Relaxed surfaces of Sc5Ti3N8 (R-3m)

Miller indices refer to the conventional cell with roughly a = 6.2 Å, c = 15.3 Å. A slab's termination, or an adsorbate's site, needn't be the most stable one. Unless it was free, the lattice is the bulk crystal's, which may come from another functional.

A (01-12) slab with N4Sc3Ti beyond the crystal's formula (N20Sc13Ti7), relaxed in r2SCAN:
40
Lattice="6.1926 0 0 0 6.209 0 0 0 23.7601" pbc="T T F"
N 1.594 1.501 7.501
N 4.598 1.501 7.501
Sc 3.096 3.1 7.521
Sc 0 6.208 7.517
Sc 0 3.112 7.551
N 1.593 4.698 7.557
N 4.6 4.698 7.557
Ti 3.096 6.191 7.708
N 3.096 6.167 9.636
Sc 1.533 1.577 9.721
Sc 4.66 1.577 9.721
N 0 3.162 9.68
N 3.096 3.168 9.669
Ti 1.515 4.639 9.728
Ti 4.678 4.639 9.728
N 0 6.149 9.668
N 1.525 4.65 11.827
N 4.668 4.65 11.827
Sc 0 0.016 11.88
Sc 3.096 0.016 11.88
N 1.525 1.592 11.934
N 4.668 1.592 11.934
Ti 0 3.121 11.88
Sc 3.096 3.121 11.88
Ti 1.515 1.603 14.033
Ti 4.678 1.603 14.033
Sc 1.533 4.665 14.039
Sc 4.66 4.665 14.039
N 0 0.093 14.092
N 3.096 0.075 14.124
N 0 3.08 14.08
N 3.096 3.074 14.092
Ti 3.096 0.051 16.053
Sc 0 0.034 16.243
N 1.593 1.544 16.203
N 4.6 1.544 16.203
Sc 0 3.13 16.209
Sc 3.096 3.142 16.239
N 1.594 4.741 16.259
N 4.598 4.741 16.259

A (01-12) slab with N4Sc2Ti2 beyond the crystal's formula (N20Sc12Ti8), relaxed in r2SCAN:
40
Lattice="6.1926 0 0 0 6.209 0 0 0 23.7485" pbc="T T F"
N 0 0.106 7.478
N 3.096 0.1 7.531
N 0 3.042 7.497
N 3.096 3.038 7.478
Sc 1.552 4.684 7.516
Sc 4.641 4.684 7.516
Ti 1.555 1.569 7.671
Ti 4.637 1.569 7.671
N 1.573 1.556 9.614
N 4.62 1.556 9.614
Sc 0 0.01 9.712
Sc 0 3.175 9.728
Sc 3.096 3.158 9.711
N 1.581 4.718 9.674
N 4.611 4.718 9.674
Ti 3.096 6.182 9.738
N 3.096 6.208 11.828
Sc 1.548 1.593 11.874
Sc 4.644 1.593 11.874
N 0 3.187 11.921
N 3.096 3.197 11.874
Ti 1.548 4.698 11.874
Ti 4.644 4.698 11.874
N 0 6.199 11.874
Sc 0 0.028 14.037
Sc 3.096 0.011 14.02
Ti 0 3.214 14.01
Sc 3.096 3.176 14.036
N 1.523 1.631 14.135
N 4.669 1.631 14.135
N 1.515 4.678 14.075
N 4.677 4.678 14.075
Ti 1.541 1.618 16.078
Ti 4.651 1.618 16.078
N 0 3.086 16.217
Sc 1.544 4.711 16.233
Sc 4.648 4.711 16.233
N 0 0.149 16.27
N 3.096 0.145 16.252
N 3.096 3.081 16.27
